Relaxed point defects in GaAlN2 (P3m1)

Each is one defect in a periodic cell, named by the atoms that it adds and removes. Nearby atoms may have rearranged, and its site needn't be the most stable one. Unless it was free, the lattice is the bulk crystal's, which may come from another functional.

N in place of one Ga atom (Al16Ga15N33, charge -1, atomic moments summing to 0.7 μB), loosely relaxed in r2SCAN:
64
Lattice="1.5717 8.1668 -5.0931 1.5717 8.1668 5.0931 7.8585 -2.7223 -5.0931" pbc="T T T"
N 9.383 5.422 -7.809
Al 7.831 4.525 -7.641
Al 9.426 7.22 -7.613
N 8.021 -1.143 -5.858
N 3.017 7.525 -5.858
N 6.266 7.253 -5.763
N 7.837 9.953 -5.759
N 6.288 1.724 -5.749
N 7.747 4.477 -5.732
N 4.634 4.59 -5.748
N 9.429 7.32 -5.715
Ga 9.386 5.423 -5.276
Ga 7.827 2.692 -5.078
Ga 6.241 5.44 -5.078
Ga 4.731 8.215 -5.087
Ga 7.844 8.167 -5.079
Ga 9.406 10.946 -5.111
N 9.378 5.418 -3.264
N 6.296 -0.027 -3.141
N 4.719 2.729 -3.141
N 7.844 2.694 -3.135
N 3.121 5.473 -3.141
N 6.251 5.452 -3.135
N 7.853 8.145 -3.105
N 4.707 8.163 -3.132
N 3.132 10.891 -3.132
N 6.279 10.889 -3.109
N 9.401 10.868 -3.13
N 7.822 13.603 -3.129
Al 9.441 7.185 -2.674
Al 4.711 -0.927 -2.565
Al 3.155 1.826 -2.558
Al 6.284 1.799 -2.556
Al 4.696 4.549 -2.556
Al 1.548 4.55 -2.565
Al 4.7 9.977 -2.555
Al 7.837 4.529 -2.545
Al 6.274 7.242 -2.546
Al 3.103 7.282 -2.52
Al 7.854 9.96 -2.548
Al 6.262 12.718 -2.547
N 3.185 1.844 -0.672
N 1.552 4.528 -0.67
N 4.676 4.54 -0.665
N 7.765 4.488 -0.727
N 6.3 7.239 -0.664
N 4.708 9.982 -0.668
N 3.129 12.733 -0.663
N 3.191 7.234 -0.622
N 0.749 0.437 -0.06
Ga 1.617 2.719 0.006
Ga 4.744 2.744 0.003
Ga 3.132 5.438 0.015
Ga 6.32 5.402 -0.017
Ga 7.913 8.03 -0.001
Ga 4.74 8.163 0.004
Ga 3.149 10.92 0.003
Ga 6.283 10.891 -0.012
Ga 4.621 13.735 -0.001
N 3.118 5.457 1.988
N 4.72 8.179 1.964
N 3.153 10.893 1.964
Al 3.08 7.312 2.42
Al 1.547 4.542 2.547

N in place of one Ga atom (Al16Ga15N33, charge -3, atomic moments summing to 0.7 μB), loosely relaxed in r2SCAN:
64
Lattice="1.5717 8.1668 -5.0931 1.5717 8.1668 5.0931 7.8585 -2.7223 -5.0931" pbc="T T T"
N 8.739 5.828 -8.727
Al 7.817 4.547 -7.714
Al 9.399 7.27 -7.726
N 7.873 -0.717 -5.878
N 6.261 1.826 -5.783
N 4.694 4.505 -5.76
N 7.825 4.536 -5.795
N 3.238 7.203 -5.801
N 6.304 7.253 -5.779
N 9.425 7.275 -5.804
N 7.848 9.962 -5.76
Ga 6.346 -0.04 -5.097
Ga 7.848 2.714 -5.138
Ga 6.262 5.442 -5.127
Ga 4.675 8.141 -5.125
Ga 7.857 8.158 -5.125
Ga 9.438 10.931 -5.135
N 7.857 2.71 -3.18
N 6.289 5.453 -3.168
N 7.873 8.169 -3.174
N 3.143 10.879 -3.159
N 9.43 10.885 -3.154
N 6.232 0.09 -3.124
N 4.715 2.729 -3.137
N 3.192 5.392 -3.14
N 4.796 8.146 -3.138
N 6.271 10.878 -3.138
N 7.734 13.608 -3.116
N 1.808 8.016 -2.722
Al 4.701 -0.903 -2.566
Al 3.145 1.822 -2.561
Al 6.282 1.85 -2.55
Al 1.585 4.549 -2.57
Al 4.751 4.519 -2.552
Al 7.873 4.54 -2.567
Al 6.348 7.249 -2.562
Al 9.447 7.257 -2.563
Al 4.701 9.951 -2.577
Al 7.861 9.969 -2.572
Al 3.326 7.154 -2.505
Al 6.226 12.697 -2.544
N 7.688 4.43 -0.79
N 3.156 1.817 -0.675
N 4.697 4.536 -0.668
N 1.591 4.571 -0.688
N 6.309 7.253 -0.669
N 4.712 9.967 -0.688
N 3.139 12.689 -0.688
N 3.221 7.229 -0.624
Ga 1.54 2.701 -0.051
Ga 1.588 8.153 -0.097
Ga 4.721 2.723 -0.014
Ga 3.151 5.43 0.018
Ga 6.347 5.42 0.001
Ga 4.756 8.161 0.016
Ga 3.137 10.884 -0.033
Ga 6.283 10.88 -0.011
Ga 4.697 13.66 -0.025
N 1.573 8.172 1.891
N 3.17 10.9 1.918
N 3.1 5.431 1.962
N 4.708 8.188 1.959
Al 1.547 4.528 2.517
Al 3.116 7.27 2.577

N in place of one Al atom (Al15Ga16N33, charge +2), loosely relaxed in r2SCAN:
64
Lattice="1.5717 8.1668 -5.0931 1.5717 8.1668 5.0931 7.8585 -2.7223 -5.0931" pbc="T T T"
N 9.433 5.753 -8.138
Al 7.81 4.587 -7.622
Al 6.31 7.184 -7.622
N 9.438 7.259 -7.633
N 9.434 7.256 -6.102
N 7.861 -0.912 -5.84
N 6.291 1.788 -5.752
N 7.85 4.541 -5.76
N 6.291 7.243 -5.76
N 3.126 7.267 -5.751
N 7.862 9.999 -5.752
N 4.708 4.527 -5.744
Ga 7.843 8.181 -5.171
Ga 7.865 -2.663 -5.12
Ga 6.347 -0.032 -5.12
Ga 7.856 2.721 -5.106
Ga 6.274 5.432 -5.07
Ga 4.717 8.157 -5.105
Ga 9.433 10.911 -5.078
N 7.89 8.168 -3.206
N 4.741 2.673 -3.125
N 7.857 2.743 -3.141
N 6.29 5.442 -3.116
N 3.118 5.482 -3.125
N 4.736 8.146 -3.14
N 6.223 10.868 -3.124
N 9.44 10.944 -3.117
N 7.828 13.588 -3.141
N 6.561 -0.16 -3.045
N 2.863 10.722 -3.041
Al 3.145 1.8 -2.56
Al 1.564 4.537 -2.561
Al 4.714 4.531 -2.558
Al 7.874 4.559 -2.565
Al 6.318 7.255 -2.565
Al 9.445 7.263 -2.619
Al 7.85 9.985 -2.571
Al 6.345 1.836 -2.526
Al 3.194 7.29 -2.526
Al 4.693 9.908 -2.528
Al 6.254 12.681 -2.544
N 1.562 4.504 -0.651
N 4.711 4.529 -0.672
N 7.886 4.556 -0.651
N 3.164 7.245 -0.659
N 6.323 7.265 -0.652
N 4.716 9.958 -0.665
N 3.129 12.708 -0.665
N 3.115 1.815 -0.65
Ga 1.58 8.139 -0.077
Ga 3.168 10.898 -0.072
Ga 1.517 2.685 -0.026
Ga 4.695 2.722 -0.002
Ga 3.138 5.418 -0.003
Ga 6.28 5.435 -0.017
Ga 4.74 8.149 0.015
Ga 6.292 10.872 0
Ga 4.709 13.615 0
N 1.593 8.186 1.888
N 3.145 10.884 1.894
N 3.098 5.392 1.968
N 4.773 8.14 1.977
Al 3.147 7.242 2.523
Al 1.502 4.546 2.565

N in place of one Al atom (Al15Ga16N33, charge -2), loosely relaxed in r2SCAN:
64
Lattice="1.5717 8.1668 -5.0931 1.5717 8.1668 5.0931 7.8585 -2.7223 -5.0931" pbc="T T T"
N 9.425 6.855 -8.051
Al 7.849 4.544 -7.653
N 7.86 -0.901 -5.926
N 6.304 1.825 -5.759
N 4.718 4.532 -5.757
N 7.861 4.544 -5.775
N 3.164 7.246 -5.764
N 6.274 7.25 -5.771
N 7.859 9.982 -5.774
Ga 6.326 -0.035 -5.091
Ga 4.737 2.709 -5.082
Ga 7.864 2.717 -5.092
Ga 6.292 5.45 -5.099
Ga 4.715 8.169 -5.093
Ga 7.831 8.177 -5.096
Ga 6.286 10.885 -5.089
Ga 9.432 10.868 -5.1
N 9.44 7.27 -4.961
N 1.569 8.124 -3.251
N 6.047 0.091 -3.222
N 3.359 10.963 -3.218
N 7.852 2.697 -3.133
N 4.729 2.758 -3.127
N 6.286 5.445 -3.135
N 3.154 5.481 -3.133
N 4.707 8.166 -3.13
N 7.753 8.229 -3.097
N 6.333 10.901 -3.13
N 9.45 10.895 -3.135
N 7.85 13.605 -3.127
Al 9.432 7.272 -2.877
Al 4.686 -0.898 -2.57
Al 6.283 1.777 -2.574
Al 4.711 4.55 -2.556
Al 7.84 4.499 -2.551
Al 3.147 7.284 -2.554
Al 4.741 9.989 -2.569
Al 6.28 12.695 -2.556
Al 3.17 1.824 -2.547
Al 1.599 4.554 -2.539
Al 6.276 7.266 -2.541
Al 7.868 9.987 -2.539
N 3.166 1.798 -0.671
N 4.703 4.538 -0.667
N 7.82 4.512 -0.672
N 1.573 4.554 -0.664
N 6.267 7.238 -0.669
N 3.137 7.267 -0.679
N 4.742 9.976 -0.675
N 3.153 12.709 -0.684
Ga 9.42 5.475 -0.136
Ga 1.536 2.689 -0.006
Ga 3.135 5.444 0.01
Ga 6.276 5.443 0.003
Ga 1.571 8.149 0.022
Ga 4.718 8.17 0.008
Ga 3.187 10.902 0.004
Ga 4.717 13.613 -0.004
N 3.159 5.451 1.964
N 1.549 8.048 2.013
N 4.661 8.168 1.963
N 3.259 10.96 2
Al 1.574 4.498 2.513
Al 3.127 7.243 2.545

N in place of one Al atom (Al15Ga16N33, charge -4), loosely relaxed in r2SCAN:
64
Lattice="1.5717 8.1668 -5.0931 1.5717 8.1668 5.0931 7.8585 -2.7223 -5.0931" pbc="T T T"
Al 7.697 4.392 -7.605
N 7.856 -0.82 -5.949
N 4.692 4.557 -5.758
N 3.17 7.292 -5.775
N 6.27 7.274 -5.777
N 7.86 10.028 -5.768
N 6.269 1.841 -5.739
N 7.807 4.552 -5.74
Ga 6.327 -0.013 -5.05
Ga 4.712 2.738 -5.075
Ga 7.85 2.726 -5.079
Ga 6.26 5.478 -5.082
Ga 9.423 5.457 -5.14
N 9.436 7.305 -5.076
Ga 4.706 8.199 -5.071
Ga 7.825 8.212 -5.107
Ga 6.278 10.9 -5.065
Ga 3.13 5.515 -5.046
Ga 9.441 10.956 -5.047
N 1.397 7.258 -3.297
N 6.077 0.126 -3.199
N 2.038 8.768 -3.23
N 3.398 11.111 -3.241
N 7.855 2.749 -3.122
N 4.74 2.765 -3.119
N 3.266 5.428 -3.116
N 6.306 5.447 -3.12
N 4.793 8.164 -3.126
N 7.75 8.18 -3.115
N 9.311 10.73 -3.111
N 6.299 10.901 -3.109
N 7.809 13.609 -3.108
Al 9.441 7.312 -2.861
Al 4.719 -0.872 -2.578
Al 6.294 1.795 -2.568
Al 1.603 4.64 -2.568
Al 3.112 7.35 -2.616
Al 4.651 9.997 -2.592
Al 6.23 12.71 -2.553
Al 3.169 1.858 -2.549
Al 4.755 4.537 -2.53
Al 7.875 4.553 -2.541
Al 6.285 7.251 -2.524
Al 7.785 9.915 -2.515
N 3.157 1.83 -0.673
N 1.569 4.612 -0.687
N 7.85 4.594 -0.675
N 3.144 7.29 -0.698
N 4.718 10.005 -0.683
N 3.147 12.773 -0.666
N 4.715 4.551 -0.639
N 6.265 7.26 -0.647
Ga 0.054 0.133 0.04
Ga 1.53 2.742 0.015
Ga 3.133 5.483 -0.004
Ga 6.295 5.46 0.022
Ga 4.702 8.196 -0.002
Ga 3.175 10.955 -0.008
N 3.164 5.529 1.959
N 1.567 8.106 1.97
N 4.675 8.209 1.958
N 3.258 10.993 1.98
Al 1.589 4.578 2.523
Al 3.137 7.304 2.55

N in place of one Al atom (Al15Ga16N33, charge +1, atomic moments summing to 0.7 μB), loosely relaxed in r2SCAN:
64
Lattice="1.5717 8.1668 -5.0931 1.5717 8.1668 5.0931 7.8585 -2.7223 -5.0931" pbc="T T T"
Al 7.843 4.541 -7.661
N 9.652 7.391 -7.466
N 9.568 7.341 -6.065
N 7.833 -0.929 -5.78
N 6.292 1.809 -5.782
N 4.717 4.531 -5.762
N 7.861 4.549 -5.776
N 6.303 7.248 -5.775
N 3.148 7.257 -5.785
N 7.859 9.999 -5.764
Ga 7.849 8.188 -5.176
Ga 6.293 -0.006 -5.085
Ga 4.738 2.719 -5.088
Ga 7.854 2.721 -5.109
Ga 6.285 5.438 -5.1
Ga 3.159 5.457 -5.088
Ga 1.573 8.163 -5.089
Ga 4.715 8.155 -5.109
Ga 9.425 10.91 -5.083
N 6.206 0.081 -3.157
N 1.6 8.019 -3.168
N 7.883 8.153 -3.207
N 4.701 2.723 -3.125
N 7.853 2.734 -3.144
N 3.143 5.419 -3.125
N 6.283 5.438 -3.143
N 4.725 8.148 -3.143
N 6.236 10.871 -3.129
N 9.42 10.885 -3.127
N 7.845 13.598 -3.148
N 2.945 10.778 -2.934
Al 4.722 -0.931 -2.565
Al 6.282 1.852 -2.557
Al 1.563 4.527 -2.551
Al 4.716 4.531 -2.555
Al 7.86 4.553 -2.583
Al 3.175 7.224 -2.559
Al 6.305 7.246 -2.582
Al 9.43 7.254 -2.575
Al 7.849 9.972 -2.578
Al 6.275 12.692 -2.557
Al 3.137 1.804 -2.549
Al 4.728 9.911 -2.504
N 4.715 4.532 -0.665
N 7.865 4.539 -0.692
N 3.162 7.245 -0.672
N 6.299 7.259 -0.69
N 3.104 1.82 -0.635
N 1.56 4.494 -0.637
N 4.74 9.963 -0.644
N 3.145 12.73 -0.643
Ga 1.588 8.144 -0.086
Ga 1.496 2.674 0.02
Ga 4.693 2.723 -0.001
Ga 3.137 5.418 -0.003
Ga 6.293 5.444 -0.021
Ga 4.735 8.144 0.01
Ga 3.229 10.935 -0.004
N 1.577 8.187 1.884
N 3.135 10.878 1.937
N 3.109 5.404 1.962
N 4.718 8.152 1.966
Al 3.138 7.249 2.513
Al 1.523 4.581 2.59

N in place of one Al atom (Al15Ga16N33, charge -1, atomic moments summing to 0.7 μB), loosely relaxed in r2SCAN:
64
Lattice="1.5717 8.1668 -5.0931 1.5717 8.1668 5.0931 7.8585 -2.7223 -5.0931" pbc="T T T"
N 9.46 6.678 -7.841
Al 7.79 4.507 -7.633
N 7.853 -0.872 -5.88
N 6.3 1.841 -5.774
N 4.718 4.542 -5.763
N 7.864 4.544 -5.774
N 3.151 7.255 -5.755
N 6.275 7.254 -5.774
N 7.861 9.987 -5.779
Ga 4.732 2.72 -5.087
Ga 7.861 2.715 -5.087
Ga 6.288 5.455 -5.098
Ga 4.72 8.175 -5.102
Ga 7.827 8.184 -5.098
Ga 9.432 10.867 -5.106
N 9.435 7.265 -5.045
N 6.071 0.093 -3.235
N 1.596 8.177 -3.213
N 3.324 10.947 -3.23
N 7.852 2.704 -3.132
N 4.722 2.757 -3.132
N 9.409 5.349 -3.068
N 6.288 5.448 -3.136
N 3.151 5.471 -3.137
N 4.71 8.169 -3.136
N 7.773 8.223 -3.103
N 6.322 10.903 -3.136
N 9.453 10.899 -3.138
N 7.854 13.609 -3.132
Al 9.432 7.281 -2.87
Al 4.699 -0.889 -2.576
Al 3.167 1.821 -2.554
Al 6.281 1.783 -2.581
Al 4.717 4.542 -2.561
Al 7.836 4.503 -2.554
Al 4.735 9.992 -2.571
Al 7.86 9.988 -2.55
Al 6.275 12.698 -2.56
Al 1.595 4.548 -2.54
Al 3.218 7.235 -2.532
Al 6.284 7.269 -2.549
N 3.166 1.804 -0.679
N 4.707 4.541 -0.671
N 7.832 4.522 -0.662
N 1.573 4.559 -0.667
N 6.262 7.246 -0.679
N 3.137 7.264 -0.675
N 4.738 9.98 -0.677
N 3.151 12.707 -0.682
Ga 9.418 5.496 -0.218
Ga 1.553 2.706 -0.029
Ga 4.717 2.721 -0.004
Ga 3.138 5.44 0.013
Ga 6.272 5.453 -0.005
Ga 1.571 8.139 0.042
Ga 4.717 8.176 0.01
Ga 7.87 8.164 -0.015
Ga 3.185 10.902 0.011
Ga 4.716 13.611 -0.01
N 3.15 5.446 1.967
N 4.667 8.164 1.962
N 3.24 10.95 2
Al 1.562 4.498 2.516
Al 3.133 7.242 2.542

N in place of one Al atom (Al15Ga16N33, charge -3, atomic moments summing to 0.7 μB), loosely relaxed in r2SCAN:
64
Lattice="1.5717 8.1668 -5.0931 1.5717 8.1668 5.0931 7.8585 -2.7223 -5.0931" pbc="T T T"
N 9.293 5.196 -8.382
Al 7.733 4.486 -7.68
N 7.864 -0.875 -5.903
N 6.291 1.84 -5.761
N 4.699 4.548 -5.756
N 7.813 4.531 -5.804
N 3.163 7.278 -5.789
N 6.287 7.257 -5.788
N 7.846 10 -5.787
Ga 9.442 5.527 -5.356
Ga 6.32 -0.01 -5.081
Ga 4.721 2.721 -5.094
Ga 7.858 2.736 -5.089
Ga 3.138 5.488 -5.094
Ga 6.284 5.459 -5.102
Ga 4.724 8.178 -5.121
Ga 7.82 8.206 -5.088
Ga 6.28 10.891 -5.076
Ga 9.419 10.884 -5.115
N 9.442 7.341 -4.928
N 3.343 11.045 -3.257
N 6.103 0.094 -3.218
N 4.746 8.168 -3.173
N 9.4 10.848 -3.152
N 7.845 2.73 -3.135
N 4.729 2.769 -3.139
N 9.408 5.362 -3.127
N 3.168 5.491 -3.133
N 6.283 5.456 -3.137
N 7.746 8.225 -3.091
N 6.303 10.904 -3.12
N 7.791 13.618 -3.142
Al 9.435 7.275 -2.907
Al 4.72 -0.877 -2.592
Al 6.285 1.78 -2.594
Al 7.864 4.536 -2.575
Al 1.593 4.582 -2.551
Al 4.711 4.554 -2.559
Al 4.645 9.992 -2.591
Al 6.239 12.706 -2.554
Al 3.178 1.843 -2.55
Al 3.195 7.321 -2.541
Al 6.277 7.273 -2.546
Al 7.83 9.973 -2.537
N 1.985 8.763 -2.265
N 3.168 1.814 -0.679
N 4.704 4.529 -0.671
N 7.831 4.536 -0.677
N 1.564 4.585 -0.684
N 6.274 7.253 -0.673
N 4.72 9.983 -0.687
N 3.152 12.743 -0.686
N 3.205 7.201 -0.641
Ga 9.429 5.505 -0.122
Ga 1.548 2.731 -0.015
Ga 3.134 5.43 0.031
Ga 6.268 5.454 -0.011
Ga 4.72 8.174 0.017
Ga 3.195 10.944 0.014
N 3.15 5.482 1.976
N 4.679 8.197 1.967
N 3.272 10.982 2.009
Al 1.57 4.533 2.503
Al 3.116 7.284 2.506

Ga in place of one N atom (Al16Ga17N31, charge +2), loosely relaxed in r2SCAN:
64
Lattice="1.5717 8.1668 -5.0931 1.5717 8.1668 5.0931 7.8585 -2.7223 -5.0931" pbc="T T T"
Al 9.539 7.334 -8.67
N 9.419 5.504 -8.192
Al 7.84 4.538 -7.614
Al 6.282 7.244 -7.619
Ga 9.418 7.2 -6.267
N 6.298 1.81 -5.753
N 4.703 4.53 -5.754
N 7.776 4.446 -5.726
N 6.179 7.231 -5.73
N 3.148 7.27 -5.745
N 7.895 9.866 -5.713
N 7.876 -0.897 -5.561
Ga 4.771 2.75 -5.065
Ga 7.852 2.66 -5.057
Ga 6.247 5.42 -5.071
Ga 3.193 5.475 -5.064
Ga 4.667 8.189 -5.057
Ga 9.439 10.837 -5.067
Ga 6.325 10.877 -5.08
Ga 9.258 5.276 -4.888
Ga 7.65 8.097 -4.91
N 3.273 10.965 -3.297
N 6.32 -0.031 -3.119
N 4.753 2.718 -3.108
N 7.866 2.699 -3.099
N 6.28 5.439 -3.11
N 3.158 5.48 -3.107
N 4.699 8.185 -3.1
N 6.319 10.894 -3.132
N 9.438 10.899 -3.124
N 7.862 13.613 -3.094
N 9.407 5.427 -2.981
N 7.837 8.153 -2.996
Al 3.185 1.8 -2.58
Al 1.58 4.579 -2.58
Al 4.748 10.002 -2.559
Al 6.311 1.784 -2.52
Al 4.713 4.536 -2.537
Al 7.803 4.5 -2.5
Al 6.231 7.23 -2.509
Al 3.131 7.295 -2.518
Al 9.437 7.263 -2.479
Al 7.87 10.009 -2.536
Al 6.29 12.705 -2.545
N 3.219 1.789 -0.712
N 1.589 4.613 -0.711
N 4.818 9.991 -0.663
N 3.202 12.784 -0.663
N 4.705 4.531 -0.649
N 7.79 4.492 -0.628
N 6.211 7.22 -0.636
N 3.059 7.351 -0.618
Ga 1.777 2.839 -0.15
Ga 9.393 5.307 -0.082
Ga 7.713 8.204 -0.085
Ga 3.153 5.481 0.014
Ga 4.676 8.199 0.026
Ga 3.328 10.995 -0.018
Ga 6.252 5.425 0.057
N 3.164 5.469 1.963
N 4.726 8.166 1.97
N 3.144 10.888 1.974
Al 1.607 4.556 2.534
Al 3.176 7.253 2.565

Ga in place of one N atom (Al16Ga17N31, charge +4), loosely relaxed in r2SCAN:
64
Lattice="1.5717 8.1668 -5.0931 1.5717 8.1668 5.0931 7.8585 -2.7223 -5.0931" pbc="T T T"
Al 9.424 7.273 -8.846
N 9.43 5.518 -8.185
Al 7.839 4.552 -7.63
Al 6.292 7.239 -7.634
Ga 9.464 7.207 -6.56
N 6.277 1.867 -5.755
N 4.718 4.539 -5.743
N 7.858 4.551 -5.732
N 3.185 7.228 -5.744
N 6.304 7.249 -5.736
N 7.877 9.958 -5.737
N 7.859 -0.903 -5.618
Ga 7.85 2.711 -5.053
Ga 4.726 2.758 -5.06
Ga 3.181 5.437 -5.058
Ga 6.271 5.435 -5.059
Ga 4.712 8.165 -5.053
Ga 6.304 10.914 -5.062
Ga 9.425 10.872 -5.05
Ga 7.658 8.273 -4.927
N 6.333 -0.028 -3.119
N 4.725 2.712 -3.111
N 7.86 2.716 -3.108
N 6.281 5.439 -3.114
N 3.14 5.459 -3.108
N 4.712 8.17 -3.109
N 3.088 10.856 -3.1
N 6.274 10.889 -3.114
N 9.436 10.911 -3.106
N 7.857 13.611 -3.102
N 7.86 8.169 -3.039
Al 3.192 1.786 -2.527
Al 6.298 1.817 -2.544
Al 4.713 4.535 -2.539
Al 7.806 4.513 -2.522
Al 1.571 4.593 -2.525
Al 6.244 7.226 -2.532
Al 3.157 7.265 -2.541
Al 9.433 7.261 -2.49
Al 4.722 9.971 -2.542
Al 7.857 10.037 -2.539
Al 6.285 12.702 -2.536
N 3.197 1.791 -0.65
N 4.719 4.537 -0.651
N 6.229 7.235 -0.655
N 7.815 4.504 -0.645
N 1.578 4.591 -0.648
N 3.129 7.285 -0.641
N 4.702 9.98 -0.64
N 3.14 12.697 -0.638
Ga 1.738 2.814 -0.125
Ga 7.688 8.257 -0.13
Ga 3.176 5.439 0.033
Ga 6.27 5.436 0.044
Ga 4.696 8.169 0.044
Ga 1.56 7.911 0.191
Ga 3.356 11.014 0.176
N 3.136 5.433 1.981
N 4.733 8.158 1.988
N 1.574 8.162 2.068
N 3.15 10.892 2.059
Al 1.565 4.545 2.554
Al 3.193 7.227 2.565
Ga 1.569 7.99 4.967

Ga in place of one N atom (Al16Ga17N31, charge +6), loosely relaxed in r2SCAN:
64
Lattice="1.5717 8.1668 -5.0931 1.5717 8.1668 5.0931 7.8585 -2.7223 -5.0931" pbc="T T T"
Al 9.437 7.127 -8.632
Al 7.866 4.555 -7.625
Al 6.314 7.249 -7.611
Ga 9.433 8.837 -6.801
N 4.713 4.537 -5.774
N 3.16 7.203 -5.792
N 7.964 9.866 -5.811
N 6.282 1.843 -5.717
N 7.854 4.551 -5.727
N 6.274 7.245 -5.728
N 7.862 -0.939 -5.551
Ga 7.856 2.709 -5.082
Ga 6.27 5.432 -5.057
Ga 3.219 5.455 -5.067
Ga 4.659 8.148 -5.052
Ga 9.405 10.95 -4.982
Ga 7.486 8.282 -4.829
N 4.617 2.777 -3.161
N 1.571 8.084 -3.203
N 6.379 0.037 -3.053
N 7.861 2.686 -3.092
N 3.114 5.445 -3.136
N 6.269 5.44 -3.118
N 4.698 8.171 -3.112
N 3.073 10.929 -3.069
N 6.28 10.885 -3.121
N 9.412 10.894 -3.08
N 7.901 13.631 -3.107
N 7.842 8.163 -3.007
Al 6.142 1.952 -2.694
Al 4.691 4.568 -2.557
Al 3.131 7.269 -2.559
Al 6.344 12.722 -2.561
Al 3.158 1.793 -2.492
Al 7.807 4.537 -2.533
Al 1.557 4.593 -2.504
Al 6.22 7.221 -2.494
Al 9.413 7.24 -2.465
Al 4.701 9.969 -2.536
Al 7.848 10.026 -2.502
N 4.758 4.519 -0.676
N 7.812 4.499 -0.674
N 3.156 7.294 -0.665
N 4.703 9.973 -0.651
N 3.018 12.595 -0.719
N 3.168 1.796 -0.616
N 1.594 4.585 -0.624
N 6.263 7.251 -0.619
Ga 1.659 2.796 -0.094
Ga 7.767 8.221 -0.094
Ga 3.136 16.131 -0.092
Ga 4.679 2.768 0.039
Ga 6.292 5.447 0.044
Ga 3.22 5.454 -0.036
Ga 4.719 8.168 0.049
Ga 6.292 10.925 -0.024
Ga 1.578 7.845 0.149
Ga 3.49 11.008 0.263
N 3.251 5.501 1.912
N 1.582 8.165 2.02
N 4.773 8.193 1.992
N 3.121 10.89 2.085
Al 1.728 4.681 2.392
Al 3.231 7.275 2.532

Ga in place of one N atom (Al16Ga17N31, charge -2), loosely relaxed in r2SCAN:
64
Lattice="1.5717 8.1668 -5.0931 1.5717 8.1668 5.0931 7.8585 -2.7223 -5.0931" pbc="T T T"
N 9.417 5.384 -8.367
Al 9.427 7.256 -7.947
Al 7.876 4.534 -7.651
N 7.842 -0.919 -5.849
N 6.317 1.814 -5.764
N 7.81 4.416 -5.764
N 3.159 7.283 -5.764
N 6.16 7.276 -5.763
Ga 9.45 7.268 -5.757
N 7.788 10.067 -5.753
N 4.748 4.555 -5.732
Ga 4.798 2.742 -5.073
Ga 7.858 2.661 -5.06
Ga 3.203 5.504 -5.073
Ga 6.343 5.475 -5.105
Ga 4.664 8.195 -5.059
Ga 9.432 10.837 -5.1
Ga 7.681 8.26 -4.998
N 6.229 0.015 -3.274
N 3.194 10.917 -3.277
N 4.748 2.73 -3.12
N 7.859 2.68 -3.102
N 6.293 5.446 -3.131
N 3.167 5.468 -3.12
N 4.68 8.186 -3.101
N 6.287 10.918 -3.115
N 9.435 10.874 -3.136
N 7.864 13.613 -3.106
N 7.751 8.214 -3.007
Al 9.423 7.253 -2.752
Al 4.723 -0.893 -2.557
Al 3.189 1.812 -2.532
Al 6.291 1.769 -2.536
Al 4.722 4.54 -2.55
Al 7.828 4.491 -2.521
Al 1.594 4.577 -2.532
Al 3.108 7.285 -2.535
Al 6.233 7.253 -2.522
Al 4.699 10.007 -2.541
Al 7.85 10.01 -2.533
Al 3.158 12.675 -2.541
Al 6.301 12.71 -2.518
N 3.172 1.808 -0.663
N 4.713 4.534 -0.67
N 7.797 4.503 -0.658
N 1.582 4.563 -0.663
N 3.184 7.154 -0.659
N 6.228 7.22 -0.659
N 4.861 10.002 -0.663
N 3.235 12.817 -0.663
Ga 1.574 2.722 -0.128
Ga 9.399 5.411 -0.124
Ga 7.815 8.154 -0.124
Ga 4.689 2.761 0.025
Ga 3.166 5.4 0.025
Ga 6.267 5.432 0.024
Ga 4.674 8.192 -0.006
Ga 1.565 7.964 0.096
Ga 3.342 11.002 0.103
N 3.17 5.428 1.978
N 4.706 8.177 1.958
N 1.56 8.048 2.087
N 3.241 10.945 2.094
Al 3.165 7.236 2.561

Ga in place of one N atom (Al16Ga17N31, charge -4), loosely relaxed in r2SCAN:
64
Lattice="1.5717 8.1668 -5.0931 1.5717 8.1668 5.0931 7.8585 -2.7223 -5.0931" pbc="T T T"
N 9.415 5.377 -8.389
Al 9.446 7.23 -7.776
Al 7.868 4.554 -7.669
Al 6.29 7.236 -7.629
Ga 9.884 8.683 -6.011
N 7.821 -0.891 -5.759
N 6.333 1.833 -5.766
N 7.846 4.556 -5.808
N 3.197 7.291 -5.755
N 4.717 4.54 -5.743
N 6.247 7.269 -5.744
N 7.739 10.085 -5.679
Ga 9.472 5.865 -5.39
Ga 7.864 2.787 -5.133
Ga 6.316 5.459 -5.105
Ga 4.722 8.179 -5.068
Ga 9.355 10.987 -5.072
Ga 4.786 2.72 -5.049
Ga 7.896 8.069 -4.99
N 3.245 10.914 -3.301
N 6.214 -0.068 -3.236
N 7.807 2.779 -3.22
N 3.144 5.413 -3.171
N 4.779 2.681 -3.09
N 6.247 5.454 -3.135
N 4.694 8.176 -3.127
N 6.285 10.92 -3.094
N 9.429 10.884 -3.123
N 7.833 13.593 -3.116
N 7.778 8.18 -2.984
N 9.378 5.392 -2.914
Al 1.579 4.532 -2.567
Al 4.708 4.506 -2.559
Al 7.821 4.534 -2.551
Al 9.407 7.219 -2.576
Al 3.116 7.254 -2.614
Al 6.426 1.685 -2.465
Al 3.232 1.766 -2.475
Al 6.227 7.256 -2.515
Al 4.701 10.003 -2.532
Al 7.841 9.992 -2.54
Al 6.263 12.711 -2.532
N 3.112 13.16 -0.866
N 3.13 7.199 -0.774
N 1.554 4.577 -0.687
N 4.653 4.563 -0.679
N 7.724 4.596 -0.664
N 6.213 7.238 -0.654
N 4.945 9.925 -0.693
N 3.181 1.798 -0.628
Ga 9.397 5.417 -0.151
Ga 1.573 2.73 -0.124
Ga 7.8 8.169 -0.061
Ga 3.1 5.489 -0.031
Ga 6.204 5.468 0.021
Ga 4.622 8.146 0.014
Ga 4.704 13.626 -0.028
Ga 4.657 2.784 0.055
Ga 3.242 10.193 0.39
N 3.166 5.462 1.916
N 4.727 8.123 2.012
N 3.233 10.869 2.256
Al 1.524 4.601 2.416
Al 3.108 7.264 2.549
